Relaxed crystal structures

Mg2HgN2 (I4/mmm), relaxed in r2SCAN:
{"group": "I4/mmm", "cell": {"a": 3.138, "c": 13.132}, "sites": [["Mg", "4e", 0, 0, 0.3221], ["Hg", "2a", 0, 0, 0], ["N", "4e", 0, 0, 0.1584]]}

Mg2CdN2 (I4/mmm), relaxed in r2SCAN:
{"group": "I4/mmm", "cell": {"a": 3.136, "c": 13.113}, "sites": [["Mg", "4e", 0, 0, 0.3219], ["Cd", "2a", 0, 0, 0], ["N", "4e", 0, 0, 0.1574]]}
